Relaxed structures: amorphous C63Si17H15N5 at 2.250 g/cm³

A learned potential made each cell by melting and quenching, and DFT then relaxed it at 0 K.

A cell of the glass, at a fixed density (C70H17N5Si19), relaxed in r2SCAN+rVV10:
111
Lattice="10.2556 0 0 0 10.2556 0 0 0 10.2556" pbc="T T T"
C 4.865 1.067 0.006
C 7.824 8.989 0.002
H 8.965 5.836 0.075
Si 0.25 5.171 0.181
Si 5.764 5.575 0.219
C 6.428 9.371 0.214
C 10 3.439 0.339
Si 0.276 7.954 0.8
C 1.536 0.382 0.867
C 4.012 0.445 0.92
C 8.554 8.288 1.147
C 5.46 8.752 1.059
C 4.096 5.479 1.183
Si 7.916 6.506 1.198
H 0.626 0.861 1.256
C 4.2 9.31 1.253
H 2.759 2.105 1.538
C 0.987 6.29 1.47
C 1.546 9.202 1.466
H 7.178 0.464 1.553
C 2.777 1.013 1.574
H 5.677 7.807 1.552
H 8.644 3.138 1.789
C 2.984 8.566 1.779
H 4.092 4.605 1.851
Si 2.875 6.69 1.956
C 7.861 0.185 2.334
C 8.442 9.183 2.409
H 0.534 3.169 2.538
C 7.858 3.383 2.492
C 8.602 5.761 2.779
C 7.646 4.657 2.922
C 2.143 9.309 2.895
C 2.771 0.414 2.97
Si 0.231 5.519 2.971
C 8.117 1.194 3.256
C 7.278 2.4 3.258
N 0.678 3.856 3.279
H 4.481 1.482 3.375
H 2.893 6.346 3.409
C 3.89 0.638 3.73
C 9.1 8.98 3.657
C 6.615 5.009 3.811
C 8.11 6.732 3.803
C 9.333 1.161 3.966
C 6.228 2.717 4.136
C 6.866 6.348 4.243
C 9.827 10.096 4.18
C 1.709 8.695 4.274
C 5.792 4.025 4.375
C 9.052 7.709 4.425
Si 0.686 7.115 4.547
C 0.247 3.418 4.557
H 5.757 1.925 4.704
C 9.778 2.294 4.836
H 3.946 5.027 4.776
C 4.388 10.123 4.812
H 6.235 6.891 4.923
C 0.71 9.665 4.99
H 3.356 2.089 5.232
C 4.686 4.428 5.334
Si 3.031 9.217 5.652
Si 6.03 10.203 5.657
C 8.712 7.614 6.029
Si 0.755 4.399 6.103
H 5.102 5.129 6.076
C 1.414 0 6.185
Si 3.704 3.093 6.227
C 9.265 2.007 6.257
C 0.63 6.344 6.252
Si 8.284 0.405 6.407
C 6.249 8.56 6.402
C 9.423 6.486 6.56
C 7.399 7.74 6.661
Si 9.953 9.154 6.732
N 2.175 3.676 6.815
C 8.673 3.151 6.995
C 3.757 8.105 6.999
C 5.179 8.028 7.125
Si 0.426 1.17 7.185
C 9.55 4.213 7.163
Si 6.129 1.766 7.28
C 8.884 5.459 7.348
C 7.353 3.183 7.45
N 4.555 2.403 7.572
C 7.017 6.79 7.654
H 2.901 0.286 7.938
C 7.613 5.535 7.94
C 3.059 7.277 7.874
Si 1.3 6.757 8.018
N 5.734 7.089 8.011
C 7.854 0.128 8.251
C 6.96 4.256 8.357
Si 1.853 3.495 8.497
C 9.709 8.757 8.565
C 6.686 0.728 8.679
C 0.906 1.764 8.941
C 2.602 10.233 8.928
C 1.337 5.196 9.037
C 3.709 6.656 8.975
C 5.081 6.632 9.085
C 8.499 9.422 9.096
C 0.296 7.875 9.176
Si 4.706 2.739 9.292
H 3.114 9.376 9.335
C 6.042 4.071 9.42
C 1.683 0.637 9.63
N 3.209 3.538 9.555
C 5.983 0.303 9.815
C 0.092 2.541 9.811
Si 3.05 5.222 9.897

A cell of the glass, at a fixed density (C70H16N6Si19), relaxed in r2SCAN+rVV10:
111
Lattice="10.2859 0 0 0 10.2859 0 0 0 10.2859" pbc="T T T"
C 1.16 0.414 0.274
C 2.139 5.277 0.291
H 5.488 7.042 0.3
C 7.304 9.316 0.381
C 9.012 4.192 0.614
C 8.387 5.508 0.612
Si 1.291 6.839 0.647
Si 5.368 9.506 0.642
C 4.953 1.031 0.76
C 1.033 1.667 0.785
Si 3.743 4.466 0.771
C 2.212 8.387 0.79
C 1.065 9.447 1.023
N 7.944 1.919 1.236
H 6.31 3.948 1.156
Si 9.443 9.383 1.172
C 5.147 6.983 1.33
C 7.738 8.684 1.55
C 9.845 4.143 1.727
H 3.412 3.436 1.781
C 4.645 5.787 1.763
C 5.079 1.635 2.003
Si 6.59 2.751 1.963
N 0.255 6.926 2.026
Si 9.153 1.091 2.178
C 0.686 1.889 2.176
Si 9.306 5.747 2.231
C 5.317 8.217 2.175
C 0.377 3.297 2.497
Si 2.159 9.139 2.504
C 6.835 8.253 2.648
H 7.088 7.261 3.049
C 4.354 1.113 3.111
C 2.92 0.458 3.185
C 4.515 5.645 3.186
C 1.599 1.342 3.332
C 4.483 8.09 3.461
H 6.908 8.939 3.508
H 4.379 4.644 3.603
Si 0.78 7.482 3.6
C 7.191 3.142 3.677
C 0.884 3.676 3.706
H 6.819 5.208 3.688
H 0.961 0.613 3.873
C 8.463 0.952 3.879
H 9.034 9.217 3.878
H 2.482 5.701 3.962
C 4.514 6.72 4.028
C 9.402 5.59 4.137
C 7.32 4.382 4.191
C 7.582 1.914 4.34
C 1.743 2.569 4.262
H 2.8 2.897 4.306
C 4.633 0.909 4.448
C 1.577 6.039 4.445
N 9.489 7.047 4.446
C 0.523 4.937 4.496
C 4.039 8.89 4.538
C 8.792 10.047 4.538
C 3.427 0.005 4.614
C 8.379 4.878 5.155
C 6.811 1.664 5.548
H 1.809 6.38 5.456
C 4.283 6.741 5.455
C 8.639 7.228 5.49
C 5.491 1.135 5.575
C 4.075 8.101 5.735
C 2.679 0.339 5.874
C 9.272 3.894 5.948
C 0.286 4.32 5.865
C 8.829 9.715 5.936
Si 1.502 1.812 5.985
C 8.025 6.092 6.023
C 8.411 8.379 6.301
C 9.879 1.581 6.538
C 8.921 2.579 6.499
C 7.481 2.089 6.681
Si 3.623 5.564 6.788
C 9.365 0.245 6.893
C 4.899 0.897 6.856
Si 1.787 3.904 6.926
C 3.606 0.024 7.007
C 4.069 8.776 7.05
C 7.681 6.456 7.388
H 5.129 8.799 7.371
C 7.836 7.909 7.461
C 6.73 2.135 7.863
C 5.479 1.516 7.976
N 3.032 6.695 7.976
C 3.409 7.897 8.143
H 7.428 8.51 8.26
C 6.948 4.362 8.434
Si 5.093 4.712 8.441
C 7.567 5.675 8.552
Si 9.657 9.886 8.583
Si 2.795 0.447 8.699
C 1.203 3.781 8.677
C 10.282 8.052 8.721
C 7.32 3.104 8.792
C 0.967 0.499 9.035
H 5.139 5.982 9.2
Si 0.437 2.267 9.429
N 0.357 7.182 9.435
Si 4.446 1.906 9.488
C 1.612 4.581 9.611
N 4.379 3.641 9.652
C 7.86 6.204 9.845
Si 3.457 8.84 9.777
C 8.479 9.815 9.913
Si 8.565 2.63 10.041
H 7.764 7.276 9.961

A cell of the glass, at a fixed density (C70H17N5Si19), relaxed in r2SCAN+rVV10:
111
Lattice="10.2556 0 0 0 10.2556 0 0 0 10.2556" pbc="T T T"
C 7.348 3.285 0.106
C 9.901 8.92 0.138
C 1.446 2.792 0.247
H 8.882 4.945 0.243
C 1.278 7.02 0.315
H 5.141 8.843 0.273
N 7.264 0.144 0.361
H 5.566 2.054 0.383
C 5.472 5.127 0.481
C 6.504 4.263 0.836
C 4.851 1.435 0.944
Si 5.747 9.974 1.014
Si 7.691 1.658 1.121
H 9.959 9.145 1.199
N 9.383 1.643 1.41
C 3.726 6.389 1.387
C 4.857 5.63 1.678
C 1.525 7.242 1.73
H 3.276 9.745 1.891
H 9.779 5.009 2.018
H 8.222 8.836 2.028
C 2.805 7.05 2.246
Si 1.787 2.786 2.339
C 6.647 4.28 2.316
C 8.981 5.699 2.29
C 4.874 2.053 2.441
C 9.293 7.008 2.37
C 0.39 7.511 2.582
N 5.863 9.718 2.705
C 2.065 0.981 2.833
C 8.358 8.084 2.815
Si 6.655 2.529 2.93
C 5.276 4.902 2.854
C 3.144 10.172 2.897
C 7.799 5.156 3
Si 9.598 1.315 3.172
Si 3.972 3.467 3.272
C 7.092 7.577 3.279
C 0.932 0.431 3.352
Si 4.732 0.568 3.447
C 6.945 6.272 3.576
C 0.234 8.448 3.61
C 3.046 7.589 3.657
C 6.11 8.623 3.661
C 0.043 2.933 3.826
C 2.616 9.076 3.828
C 1.198 9.38 3.788
C 5.58 5.823 3.984
C 9.081 8.765 3.991
Si 4.802 7.501 4.308
C 8.641 -0.001 4.393
Si 8.66 3.974 4.357
H 2.415 7.019 4.362
C 7.288 2.776 4.624
H 8.875 8.147 4.887
H 2.906 9.328 4.874
Si 6.768 9.809 5.012
C 5.183 0.638 5.223
C 4.058 3.356 5.263
Si 0.984 2.342 5.402
C 5.201 5.607 5.398
Si 5.888 2.373 5.633
N 9.081 5.084 5.624
H 8.409 5.851 5.658
C 9.298 0.268 5.798
C 2.89 2.511 5.923
C 4.406 4.651 5.938
C 0.42 0.601 6.011
C 5.321 6.967 5.985
Si 3.793 0.98 6.53
H 2.132 5.174 6.55
C 7.342 9.28 6.679
N 0.494 3.287 6.826
C 8.493 10.159 6.941
C 1.129 0.035 7.15
Si 9.724 4.641 7.15
C 6.037 7.166 7.13
C 4.019 4.984 7.315
C 2.47 0.089 7.488
C 5.972 2.235 7.527
C 2.552 4.984 7.549
C 6.85 8.305 7.536
Si 2.061 3.179 7.596
H 9.58 2.239 7.798
H 0.512 9.691 7.822
C 6.288 5.899 7.864
C 4.834 1.636 7.986
C 8.711 0.39 8.242
C 4.974 5.282 8.235
C 0.361 5.891 8.209
C 7.593 5.692 8.271
C 8.325 4.393 8.405
C 1.735 5.826 8.481
C 9.055 1.74 8.621
Si 7.383 2.825 8.551
C 8.361 6.877 8.645
C 7.712 8.089 8.684
H 3.806 9.281 8.838
C 2.978 10.003 8.88
C 9.788 6.77 8.976
C 2.314 2.587 9.453
H 2.208 9.584 9.537
Si 3.791 1.416 9.568
C 4.626 5.484 9.638
Si 8.33 9.508 9.605
C 2.194 6.349 9.713
C 8.719 4.036 9.923
C 0.091 7.532 10.008
H 0.423 9.585 9.98
Si 9.87 2.548 10.22
C 3.5 6.117 10.22

A cell of the glass, at a fixed density (C68H16N6Si18), relaxed in r2SCAN+rVV10:
108
Lattice="10.1633 0 0 0 10.1633 0 0 0 10.1633" pbc="T T T"
C 8.981 5.409 0.133
N 2.268 9.55 0.107
C 2.894 5.912 0.168
C 1.662 2.335 0.436
Si 7.639 0.398 0.521
C 9.245 6.51 0.633
C 1.956 3.698 0.719
Si 3.712 8.828 0.743
H 6.761 6.218 0.79
C 9.44 7.884 0.761
C 6.232 5.282 0.884
C 4.93 0.047 1.059
C 5.079 2.71 1.059
C 1.056 1.519 1.425
Si 1.168 9.822 1.379
C 2.763 6.299 1.539
C 4.655 1.409 1.683
C 9.794 8.763 1.768
C 2.9 7.701 1.895
C 1.662 4.187 2.022
C 5.1 3.628 2.122
C 5.636 4.917 2.096
C 5.707 0.466 2.299
C 7.197 0.7 2.398
C 2.184 5.423 2.42
H 7.383 1.783 2.524
H 7.437 6.516 2.474
C 1.861 8.335 2.493
C 0.641 2.108 2.649
H 2.753 2.065 2.626
C 3.764 1.828 2.92
C 0.912 3.412 2.93
H 6.351 7.764 2.94
H 9.461 0.62 3.11
C 4.449 3.129 3.234
C 6.707 6.777 3.246
C 9.798 8.327 3.197
H 4.435 8.376 3.25
C 5.654 5.73 3.259
C 0.918 7.755 3.386
C 0.094 1.15 3.644
Si 4.933 9.696 3.632
H 0.875 0.375 3.797
N 2.054 5.744 3.803
H 0.642 3.815 3.898
H 9.392 5.418 3.942
C 8.699 8.486 3.982
C 3.79 0.836 4.079
Si 7.696 9.977 4.1
C 1.206 6.68 4.217
C 4.366 3.958 4.305
C 4.847 5.314 4.317
H 2.268 4.994 4.452
Si 7.826 7.069 4.711
N 6.168 9.468 4.754
H 3.438 7.777 4.852
C 9.812 1.443 5.04
C 9.245 5.823 4.955
H 6.689 3.017 5.109
C 3.573 1.184 5.363
C 0.332 6.519 5.38
C 8.71 0.734 5.457
C 3.653 3.688 5.489
C 4.24 5.92 5.494
C 3.102 2.484 5.805
C 7.266 3.65 5.772
C 3.916 7.367 5.752
Si 5.639 8.461 6.02
Si 8.947 4.339 6.078
N 6.869 7.292 6.148
C 3.602 4.909 6.237
Si 0.426 2.652 6.3
C 0.471 7.295 6.514
C 6.805 4.376 6.81
C 2.153 2.387 6.878
C 3.033 7.494 6.948
C 1.643 8.102 7.014
Si 3.991 0.507 7.153
H 5.779 4.464 7.164
C 9.477 7.719 7.232
Si 8.912 0.561 7.342
N 5.361 9.526 7.324
C 7.954 5.081 7.532
Si 7.828 6.94 7.516
C 3.197 5.125 7.598
C 1.114 9.101 7.806
C 9.792 8.933 7.933
C 3.215 6.495 7.963
C 4.171 2.109 8.112
C 2.75 2.723 8.245
H 6.227 2.09 8.259
Si 0.181 1.977 8.434
C 2.828 4.187 8.578
Si 2.242 0.091 8.703
C 5.304 2.462 8.736
N 7.285 7.958 8.812
Si 5.723 8.769 8.875
C 1.869 1.902 9.206
Si 7.92 4.374 9.218
Si 8.321 2.057 9.286
C 3.444 6.795 9.331
H 5.661 0.841 9.383
Si 8.659 8.82 9.506
C 4.359 7.822 9.58
C 2.543 4.599 9.916
C 5.486 3.192 9.986
C 6.231 4.425 9.971
C 5.896 0.018 10.052

A cell of the glass, at a fixed density (C70H17N5Si19), relaxed in r2SCAN+rVV10:
111
Lattice="10.2556 0 0 0 10.2556 0 0 0 10.2556" pbc="T T T"
C 2.911 1.206 0.102
C 3.923 7.394 0.171
C 7.647 2.055 0.386
C 3.779 6.023 0.411
Si 0.106 9.352 0.609
H 8.86 3.83 0.742
H 1.093 4.487 0.792
C 3.575 3.261 0.898
N 9.682 6.341 0.878
N 8.607 9.092 0.921
C 3.589 1.883 1.118
C 10.196 0.931 1.155
H 7.029 2.552 1.15
C 3.589 9.471 1.22
Si 8.366 0.519 1.311
H 7.142 6.878 1.34
C 4.202 8.239 1.306
Si 8.474 7.47 1.548
C 4.271 5.457 1.629
Si 0.376 5.236 1.83
C 4.2 4.07 1.868
H 2.155 0.319 2.123
C 3.178 0.039 2.448
C 3.891 1.33 2.387
C 4.951 7.685 2.455
Si 0.883 7.984 2.482
Si 0.416 2.055 2.61
H 1.836 2.407 2.566
C 4.942 6.274 2.582
H 7.766 0.59 2.663
C 9.807 3.797 2.725
N 1.394 6.251 2.775
C 4.709 3.463 3.093
C 9.364 7.68 3.119
H 5.851 9.51 3.185
C 5.818 8.429 3.303
C 4.35 2.072 3.439
C 8.735 3.84 3.573
C 5.683 5.641 3.622
C 2.901 9.798 3.822
H 2.548 4.084 3.944
C 5.486 4.267 3.904
C 1.705 8.886 3.954
C 6.776 7.783 4.137
C 6.705 6.376 4.283
C 0.021 1.448 4.358
C 9.477 6.764 4.391
H 7.369 1.41 4.495
Si 1.006 6.319 4.484
Si 8.564 2.278 4.629
Si 8.272 5.398 4.619
Si 8.608 8.431 4.598
C 4.426 1.357 4.831
H 5.943 3.851 4.8
C 3.473 0.123 4.911
H 5.46 0.987 4.895
Si 0.336 9.906 4.923
H 3.065 7.549 4.995
C 1.985 7.756 4.977
C 1.017 2.204 5.333
Si 2.101 3.811 5.321
H 1.888 1.555 5.426
N 1.351 5.281 5.848
C 4.245 2.09 6.31
C 2.933 10.126 6.309
Si 8.714 3.802 6.376
H 0.345 7.832 6.361
C 1.439 8.02 6.398
C 1.525 9.562 6.519
C 3.498 3.467 6.591
C 5.557 2.126 7.023
Si 0.276 2.543 7.01
C 3.346 1.082 7.11
C 4.263 4.661 7.093
Si 1.788 6.311 7.23
C 6.088 0.791 7.252
C 5.642 4.655 7.323
C 7.465 0.741 7.43
C 6.243 3.287 7.384
C 6.074 8.566 7.45
C 5.363 9.829 7.357
C 5.509 7.229 7.535
H 1.177 9.937 7.472
C 6.313 5.969 7.551
C 7.487 8.601 7.56
C 8.163 9.812 7.625
C 3.889 9.996 7.572
C 3.542 5.783 7.719
C 8.21 1.81 7.864
Si 2.378 2.453 7.858
C 7.641 3.142 7.878
C 7.665 6.15 7.972
C 4.207 7.042 8.006
C 8.23 7.487 7.975
C 9.4 10.087 8.236
C 9.563 1.318 8.289
C 9.435 7.758 8.679
C 8.442 5.251 8.798
N 1.191 5.82 8.81
C 8.211 3.928 9.005
C 9.972 9.033 8.966
C 3.516 9.354 8.951
C 3.74 7.973 9.093
Si 2.71 5.203 9.443
Si 9.883 6.196 9.451
C 2.101 2.225 9.642
H 6.954 1.811 9.831
Si 0.076 2.024 9.907
C 2.747 3.532 10.043
C 8.721 3.141 10.166
C 3.216 10.055 10.19
